Relaxed structures: R3m InSe(0001) on C2/c Y2SiO5(10-1)

6 cells of InSe(0001) on 1 of Y2SiO5(10-1), with [10-10] along [010]; the film is strained by +3.5% and −3.8% in the plane and +0.1% along its normal. The learned potential PET-MAD placed the film on the substrate, for up to three pairs of terminations. DFT then relaxed up to 6 Å on each side of the interface, with the rest of the substrate held and the rest of the film rigid, and the same atoms of each slab alone.

The strained slab of R3m InSe(0001) alone (36 In and 36 Se atoms), relaxed in r2SCAN+rVV10:
72
Lattice="6.704 0 0 0 12.4875 0 0 0 35.84" pbc="T T F"
Se 0.488 1.448 6.806
Se 3.841 3.53 6.806
Se 0.489 5.611 6.806
Se 3.84 7.693 6.806
Se 0.488 9.774 6.806
Se 3.839 11.855 6.807
In 2.785 1.449 8.079
In 6.138 3.529 8.079
In 2.786 5.611 8.079
In 6.138 7.692 8.078
In 2.785 9.773 8.079
In 6.137 11.855 8.078
In 2.782 1.456 10.872
In 6.134 3.537 10.871
In 2.783 5.619 10.872
In 6.134 7.7 10.871
In 2.782 9.781 10.871
In 6.133 11.863 10.871
Se 0.481 1.456 12.137
Se 3.833 3.537 12.137
Se 0.481 5.618 12.137
Se 3.833 7.7 12.137
Se 0.481 9.781 12.137
Se 3.833 11.862 12.137
Se 4.929 1.459 15.253
Se 1.577 3.54 15.253
Se 4.929 5.621 15.253
Se 1.577 7.702 15.253
Se 4.929 9.784 15.253
Se 1.577 11.865 15.253
In 0.524 1.459 16.522
In 3.876 3.54 16.522
In 0.524 5.622 16.522
In 3.876 7.703 16.522
In 0.524 9.784 16.522
In 3.876 11.866 16.522
In 0.542 1.455 19.31
In 3.894 3.537 19.31
In 0.542 5.618 19.31
In 3.894 7.699 19.31
In 0.542 9.78 19.31
In 3.894 11.861 19.31
Se 4.951 1.456 20.582
Se 1.599 3.537 20.582
Se 4.951 5.618 20.582
Se 1.599 7.7 20.582
Se 4.951 9.781 20.582
Se 1.599 11.862 20.582
Se 2.694 1.459 23.698
Se 6.046 3.54 23.698
Se 2.694 5.621 23.698
Se 6.046 7.702 23.698
Se 2.694 9.784 23.698
Se 6.046 11.865 23.698
In 4.994 1.459 24.967
In 1.642 3.54 24.967
In 4.994 5.622 24.967
In 1.642 7.703 24.967
In 4.994 9.784 24.967
In 1.642 11.866 24.967
In 4.994 1.451 27.761
In 1.642 3.533 27.761
In 4.994 5.614 27.761
In 1.642 7.695 27.761
In 4.994 9.776 27.761
In 1.642 11.858 27.761
Se 2.696 1.451 29.034
Se 6.049 3.533 29.034
Se 2.696 5.614 29.034
Se 6.049 7.695 29.034
Se 2.696 9.776 29.034
Se 6.049 11.858 29.034

The interface (36 In, 80 O, 36 Se, 16 Si and 32 Y atoms), relaxed in r2SCAN+rVV10:
200
Lattice="6.704 0 0 0 12.4875 0 0 0 57.6" pbc="T T F"
O 3.948 6.205 6.595
O 6.107 12.444 6.597
O 1.373 5.324 7.033
O 1.976 11.562 7.031
Y 5.903 5.537 7.181
Y 4.15 11.778 7.178
Si 2.784 5.902 7.663
Si 0.568 12.144 7.664
O 6 3.556 7.787
O 4.055 9.799 7.788
Y 1.461 3.179 8.295
Y 1.892 9.421 8.295
O 0.897 0.965 8.602
O 3.217 4.616 8.603
O 2.464 7.208 8.605
O 0.14 10.86 8.61
O 5.678 5.846 9.32
O 4.377 12.091 9.316
O 3.307 2.072 9.436
O 0.044 8.314 9.437
Y 4.96 3.655 9.715
Y 5.098 9.901 9.715
O 0.611 3.321 10.226
O 2.741 9.565 10.226
Si 3.933 0.823 10.267
Si 6.122 7.066 10.271
Y 0.798 1.146 10.892
Y 2.554 7.391 10.894
O 5.234 1.468 11.027
O 4.821 7.712 11.029
O 2.868 0.327 11.386
O 0.482 6.572 11.393
O 2.921 5.271 11.628
O 0.429 11.515 11.628
O 5.29 4.165 12.031
O 4.766 10.408 12.031
Y 0.849 4.43 12.103
Y 2.503 10.674 12.103
O 0.649 2.274 12.846
Si 3.963 4.789 12.775
O 2.703 8.518 12.846
Si 6.093 11.032 12.775
Y 5.062 1.943 13.326
Y 4.994 8.187 13.326
O 3.344 3.474 13.517
O 0.009 9.718 13.517
O 4.334 6.005 13.768
O 5.722 12.249 13.768
O 0.982 4.715 14.355
O 2.37 10.959 14.355
O 3.361 1.002 14.606
O 6.695 7.246 14.606
Y 1.642 2.533 14.797
Y 1.71 8.777 14.797
O 6.055 2.202 15.277
Si 0.611 5.932 15.348
O 4.001 8.446 15.277
Si 2.741 12.175 15.348
Y 5.855 0.046 16.02
Y 4.201 6.29 16.02
O 1.414 0.312 16.092
O 1.938 6.556 16.092
O 6.266 5.444 16.495
O 3.79 11.688 16.495
O 3.79 4.157 16.695
O 6.266 10.4 16.695
O 1.414 3.046 17.097
O 1.938 9.289 17.097
Y 5.855 3.311 17.17
Y 4.201 9.555 17.17
Si 2.741 3.669 17.841
Si 0.611 9.913 17.841
O 6.055 1.155 17.912
O 4.001 7.399 17.912
Y 1.642 0.824 18.393
Y 1.71 7.068 18.393
O 3.361 2.355 18.584
O 6.695 8.599 18.584
O 2.37 4.886 18.834
O 0.982 11.13 18.834
O 5.722 3.596 19.422
O 4.334 9.84 19.422
O 0.009 6.127 19.672
O 3.344 12.37 19.672
Y 5.062 1.414 19.863
Y 4.994 7.658 19.863
O 0.649 1.083 20.344
O 2.703 7.327 20.344
Si 6.093 4.812 20.415
Si 3.963 11.056 20.415
Y 2.517 5.16 21.078
Y 0.836 11.404 21.078
O 4.771 5.428 21.164
O 5.284 11.671 21.165
O 0.448 4.318 21.541
O 2.902 10.56 21.539
O 2.875 3.002 21.783
O 0.475 9.245 21.778
O 5.24 1.885 22.172
O 4.815 8.131 22.173
Y 0.803 2.208 22.274
Y 2.547 8.452 22.273
Si 3.938 2.545 22.923
Si 6.12 8.788 22.92
O 0.642 0.036 22.957
O 2.713 6.279 22.956
Y 5.054 5.973 23.485
Y 5.007 12.217 23.487
O 3.344 1.321 23.814
O 4.352 3.798 23.844
O 0.014 7.561 23.805
O 5.713 10.04 23.845
O 0.093 4.991 24.534
O 3.259 11.233 24.52
O 0.867 2.393 24.556
O 2.479 8.637 24.557
Y 1.506 0.191 24.889
Y 1.85 6.432 24.887
O 4.009 6.051 25.412
O 6.051 12.29 25.414
Si 0.521 3.707 25.468
Si 2.836 9.953 25.461
Y 4.081 4.06 26.003
Y 5.987 10.299 26.004
O 1.909 4.306 26.113
O 1.457 10.561 26.116
O 6.069 3.397 26.549
O 3.995 9.64 26.538
Se 0.108 1.321 28.719
Se 3.409 7.571 28.703
Se 3.442 11.799 28.738
Se 0.074 5.563 28.754
Se 0.021 9.66 28.95
Se 3.415 3.427 28.958
In 5.823 3.423 29.995
In 2.447 9.679 29.983
In 2.332 1.266 30.105
In 2.338 5.605 30.084
In 5.644 7.52 30.095
In 5.699 11.845 30.093
In 5.726 3.441 32.812
In 2.367 9.685 32.808
In 2.36 1.361 32.869
In 2.357 5.524 32.856
In 5.704 7.6 32.863
In 5.71 11.772 32.864
Se 0.061 1.361 34.111
Se 3.413 3.442 34.111
Se 0.061 5.523 34.111
Se 3.413 7.604 34.111
Se 0.061 9.686 34.111
Se 3.413 11.767 34.111
Se 4.508 1.363 37.227
Se 1.156 3.445 37.227
Se 4.508 5.526 37.227
Se 1.156 7.607 37.227
Se 4.508 9.688 37.227
Se 1.156 11.77 37.227
In 0.104 1.364 38.496
In 3.456 3.445 38.496
In 0.104 5.526 38.496
In 3.456 7.608 38.496
In 0.104 9.689 38.496
In 3.456 11.77 38.496
In 0.121 1.36 41.284
In 3.474 3.441 41.284
In 0.121 5.522 41.284
In 3.474 7.604 41.284
In 0.121 9.685 41.284
In 3.474 11.766 41.284
Se 4.53 1.361 42.556
Se 1.178 3.442 42.556
Se 4.53 5.523 42.556
Se 1.178 7.604 42.556
Se 4.53 9.686 42.556
Se 1.178 11.767 42.556
Se 2.274 1.363 45.672
Se 5.626 3.445 45.672
Se 2.274 5.526 45.672
Se 5.626 7.607 45.672
Se 2.274 9.688 45.672
Se 5.626 11.77 45.672
In 4.573 1.364 46.941
In 1.221 3.445 46.941
In 4.573 5.526 46.941
In 1.221 7.608 46.941
In 4.573 9.689 46.941
In 1.221 11.77 46.941
In 4.573 1.356 49.735
In 1.221 3.437 49.735
In 4.573 5.519 49.735
In 1.221 7.6 49.735
In 4.573 9.681 49.735
In 1.221 11.762 49.735
Se 2.276 1.356 51.008
Se 5.628 3.437 51.008
Se 2.276 5.519 51.008
Se 5.628 7.6 51.008
Se 2.276 9.681 51.008
Se 5.628 11.762 51.008
